Relaxed structures from a DFT study of a free-standing (0001) film of 8 cation layers cut from α (corundum, R-3c) Al2O3; indexed on a 4.8 × 4.8 × 13.0 Å cell, with 2 HF taken up on each face per 20 Å² cell

They can include metastable forms, forms that only their symmetry keeps from distorting, and reference structures, such as a clean host or a free molecule. Many lattices were held, and may come from another functional. Learned potentials proposed many of the starting structures, and made any amorphous part.

A film (16 Al, 4 F, 4 H and 24 O atoms), relaxed in r2SCAN+rVV10:
48
Lattice="4.7496 0 0 2.3748 4.1133 0 0 0 34.4" pbc="T T F"
H 2.81 2.87 7.013
F 4.22 0.518 7.834
O 3.345 2.807 7.807
H 3.678 1.868 7.886
Al 2.56 3.852 9.211
O 1.684 0.039 10.054
F 3.991 1.355 10.111
O 1.63 2.648 10.062
Al 4.819 2.799 10.954
Al 2.322 1.367 11.241
O 5.486 1.486 12.2
O 3.298 2.714 12.174
O 5.482 4.043 12.195
Al 2.382 4.103 13.022
Al 4.745 2.729 13.531
O 1.648 2.847 14.349
O 3.828 4.103 14.349
O 4.026 1.251 14.361
Al 2.375 1.363 15.188
Al 2.373 4.106 15.672
O 3.1 0.102 16.511
O 0.92 1.363 16.511
O 3.101 2.623 16.512
Al 4.749 2.733 17.354
Al 2.374 1.362 17.831
O 4.022 1.473 18.672
O 6.203 2.733 18.674
O 4.023 3.994 18.673
Al 2.376 4.104 19.513
Al 4.749 2.734 19.996
O 0.726 1.249 20.835
O 3.098 2.847 20.825
O 5.669 4.107 20.836
Al 2.378 1.369 21.654
Al 7.116 4.107 22.163
O 1.639 0.06 22.995
O 3.829 1.383 23.01
O 1.636 2.608 22.981
Al 4.801 2.734 23.942
Al 2.308 1.303 24.232
O 5.498 1.47 25.144
F 3.133 2.744 25.058
O 5.457 4.053 25.119
Al 4.574 0.265 25.994
F 3.151 3.728 27.285
H 2.644 0.835 27.387
O 3.548 1.189 27.362
H 3.462 2.177 27.353

A film (16 Al, 4 F, 4 H and 24 O atoms), relaxed in r2SCAN+rVV10:
48
Lattice="4.7496 0 0 2.3748 4.1133 0 0 0 35.1" pbc="T T F"
H 3.463 0.221 6.978
F 0.718 0.19 7.8
O 5.514 3.91 7.777
H 4.534 4.094 7.854
Al 6.813 4.074 9.178
O 3.86 1.368 10.03
O 1.574 2.626 10.023
F 3.933 4.084 10.077
Al 4.769 2.645 10.921
Al 2.404 1.411 11.21
O 5.457 4.005 12.142
O 5.516 1.45 12.163
O 3.3 2.725 12.167
Al 7.118 4.105 12.99
Al 4.747 2.747 13.498
O 4.023 1.256 14.316
O 6.395 2.854 14.316
O 3.826 4.108 14.328
Al 2.374 1.369 15.154
Al 0.001 0 15.638
O 3.102 0.111 16.477
O 0.919 1.372 16.476
O 3.101 2.629 16.477
Al 4.749 2.742 17.317
Al 2.374 1.371 17.795
O 4.022 1.482 18.636
O 6.202 2.742 18.636
O 4.022 4.003 18.636
Al 2.375 4.112 19.474
Al 4.748 2.742 19.958
O 3.295 0.002 20.795
O 5.474 1.258 20.797
O 3.096 2.854 20.785
Al 2.378 1.374 21.614
Al 4.74 0.002 22.123
O 1.643 0.063 22.944
O 1.635 2.622 22.95
O 3.822 1.39 22.97
Al 4.796 2.738 23.906
Al 2.3 1.309 24.188
F 3.144 2.758 25.028
O 5.489 1.442 25.074
O 5.422 4.072 25.101
Al 4.554 0.243 25.933
O 4.016 1.418 27.341
H 3.425 2.221 27.261
F 2.557 3.369 27.31
H 3.754 0.925 28.122

A film (16 Al, 4 F, 4 H and 24 O atoms), relaxed in r2SCAN+rVV10:
48
Lattice="4.7496 0 0 2.3748 4.1133 0 0 0 35.3" pbc="T T F"
H 4.503 0.447 7.008
O 4.199 0.695 7.882
H 3.777 1.625 7.909
F 3.224 2.898 7.902
Al 2.575 3.85 9.27
O 1.693 0.048 10.118
O 1.634 2.658 10.124
F 3.993 1.355 10.179
Al 4.824 2.805 11.017
Al 2.327 1.374 11.306
O 3.302 2.722 12.237
O 5.49 1.494 12.262
O 5.485 4.049 12.261
Al 2.386 4.111 13.085
Al 4.749 2.738 13.594
O 4.03 1.259 14.422
O 1.652 2.856 14.411
O 3.831 4.111 14.411
Al 2.379 1.371 15.249
Al 0.002 0.002 15.733
O 3.104 0.111 16.57
O 0.924 1.373 16.57
O 3.105 2.633 16.572
Al 4.753 2.743 17.411
Al 2.378 1.373 17.889
O 4.026 1.483 18.729
O 6.206 2.744 18.73
O 4.027 4.005 18.73
Al 0.004 0.002 19.567
Al 4.752 2.745 20.051
O 3.299 0.005 20.889
O 0.729 1.261 20.889
O 3.1 2.857 20.878
Al 2.382 1.378 21.707
Al 4.745 0.005 22.215
O 1.646 0.067 23.039
O 1.64 2.622 23.038
O 3.828 1.394 23.064
Al 4.804 2.742 23.994
Al 2.307 1.311 24.284
F 3.138 2.761 25.122
O 5.497 1.458 25.176
O 5.438 4.067 25.182
Al 4.556 0.267 26.03
F 3.905 1.218 27.398
H 3.354 2.492 27.392
O 2.935 3.423 27.419
H 2.628 3.67 28.292
